Relaxed structures: Im-3m W(110) on I-4 Ni3P(110)

8 cells of W(110) on 2 of Ni3P(110), with [1-10] along [001]; the film is strained by −1.0% and −3.4% in the plane and +1.8% along its normal. The learned potential PET-MAD placed the film on the substrate, for up to three pairs of terminations. DFT then relaxed up to 6 Å on each side of the interface, with the rest of the substrate held and the rest of the film rigid, and the same atoms of each slab alone.

The interface (Ni48P16W48), relaxed in r2SCAN+rVV10:
112
Lattice="4.317 0 0 0 12.5079 0 0 0 38.4" pbc="T T F"
Ni 0.021 2.955 7.202
Ni 3.353 5.364 7.157
Ni 2.179 9.209 7.202
Ni 1.195 11.618 7.157
P 1.187 4.735 7.329
P 3.345 10.989 7.329
Ni 3.261 0.662 7.438
Ni 1.103 6.916 7.438
P 1.118 1.201 7.752
P 3.276 7.455 7.752
Ni 2.256 3.033 8.232
Ni 0.097 9.287 8.232
Ni 2.167 5.586 9.226
Ni 0.008 11.839 9.226
Ni 4.301 4.324 9.285
Ni 2.142 10.578 9.285
Ni 4.306 1.933 9.588
Ni 2.148 8.187 9.588
Ni 2.145 0.707 9.716
Ni 4.303 6.961 9.716
Ni 2.201 3.341 10.617
Ni 0.042 9.594 10.617
P 0.994 5.221 10.949
P 3.153 11.475 10.949
P 1.157 1.642 11.479
Ni 3.159 5.622 11.527
P 3.316 7.896 11.479
Ni 1 11.876 11.527
Ni 4.296 3.453 11.845
Ni 2.137 9.707 11.845
Ni 3.338 1.045 11.904
Ni 1.18 7.299 11.904
Ni 2.144 2.873 13.199
Ni 4.301 9.059 13.209
Ni 3.329 11.482 13.189
Ni 1.115 5.247 13.306
Ni 0.977 0.696 13.555
Ni 3.165 6.891 13.633
P 1.147 10.885 13.565
P 3.279 4.673 13.733
P 3.134 1.105 14.108
P 1.003 7.328 14.202
Ni 2.201 9.203 14.446
Ni 0.032 2.964 14.465
Ni 2.123 11.848 15.314
Ni 4.238 10.588 15.394
Ni 2.159 4.405 15.63
Ni 4.295 5.658 15.607
Ni 2.057 1.97 15.76
Ni 4.31 8.275 15.847
Ni 4.245 0.646 15.871
Ni 2.171 7.05 15.971
Ni 0.037 3.265 16.812
Ni 2.193 9.656 16.795
P 0.922 11.474 17.112
P 3.287 1.539 17.667
P 3.501 4.992 17.741
Ni 3.014 11.88 17.78
Ni 1.061 0.963 17.927
Ni 2.094 3.251 17.935
Ni 1.395 5.686 17.861
Ni 3.625 7.207 17.94
P 1.389 8 17.881
Ni 4.289 9.784 17.971
W 0.133 2.54 19.908
W 2.307 10.302 19.885
W 0.175 11.847 19.945
W 2.344 0.972 20.016
W 2.268 4.18 20.126
W 0.074 5.648 20.089
W 2.237 7.178 20.108
W 0.122 8.679 20.113
W 0.147 0.95 22.234
W 2.302 11.88 22.228
W 2.286 2.512 22.279
W 0.119 4.064 22.326
W 2.279 8.777 22.316
W 0.129 10.339 22.254
W 2.269 5.641 22.362
W 0.109 7.197 22.362
W 0.127 11.897 24.548
W 2.285 0.944 24.551
W 0.123 2.5 24.562
W 2.278 4.062 24.589
W 0.117 5.64 24.596
W 2.276 7.206 24.594
W 0.12 8.783 24.584
W 2.284 10.341 24.556
W 0.121 0.949 26.843
W 2.279 2.513 26.843
W 0.121 4.076 26.843
W 2.279 5.64 26.843
W 0.121 7.203 26.843
W 2.279 8.767 26.843
W 0.121 10.33 26.843
W 2.279 11.894 26.843
W 2.279 0.948 29.106
W 0.12 2.511 29.106
W 2.279 4.074 29.106
W 0.12 5.638 29.106
W 2.279 7.201 29.106
W 0.12 8.765 29.106
W 2.279 10.328 29.106
W 0.12 11.892 29.106
W 0.118 0.946 31.3
W 2.277 2.51 31.3
W 0.118 4.073 31.3
W 2.277 5.637 31.3
W 0.118 7.2 31.3
W 2.277 8.764 31.3
W 0.118 10.327 31.3
W 2.277 11.891 31.3

The strained slab of Im-3m W(110) alone (W48), relaxed in r2SCAN+rVV10:
48
Lattice="4.317 0 0 0 12.5079 0 0 0 25.6" pbc="T T F"
W 2.248 0.973 7.173
W 0.089 2.536 7.173
W 2.247 4.1 7.173
W 0.089 5.663 7.173
W 2.247 7.227 7.173
W 0.089 8.79 7.173
W 2.247 10.354 7.173
W 0.089 11.917 7.173
W 0.089 0.975 9.392
W 2.247 2.538 9.392
W 0.089 4.102 9.392
W 2.247 5.665 9.392
W 0.089 7.229 9.392
W 2.247 8.792 9.392
W 0.089 10.356 9.392
W 2.247 11.919 9.392
W 2.248 0.976 11.669
W 0.089 2.539 11.669
W 2.248 4.102 11.669
W 0.089 5.666 11.669
W 2.248 7.229 11.669
W 0.089 8.793 11.669
W 2.248 10.356 11.669
W 0.089 11.92 11.669
W 0.089 0.976 13.938
W 2.248 2.54 13.938
W 0.089 4.103 13.938
W 2.248 5.667 13.938
W 0.089 7.23 13.938
W 2.248 8.794 13.938
W 0.089 10.357 13.938
W 2.248 11.921 13.938
W 2.248 0.975 16.202
W 0.089 2.538 16.202
W 2.248 4.101 16.202
W 0.089 5.665 16.202
W 2.248 7.228 16.202
W 0.089 8.792 16.202
W 2.248 10.355 16.202
W 0.089 11.919 16.202
W 0.087 0.973 18.396
W 2.246 2.537 18.396
W 0.087 4.1 18.396
W 2.246 5.664 18.396
W 0.087 7.227 18.396
W 2.246 8.791 18.396
W 0.087 10.354 18.396
W 2.246 11.918 18.396
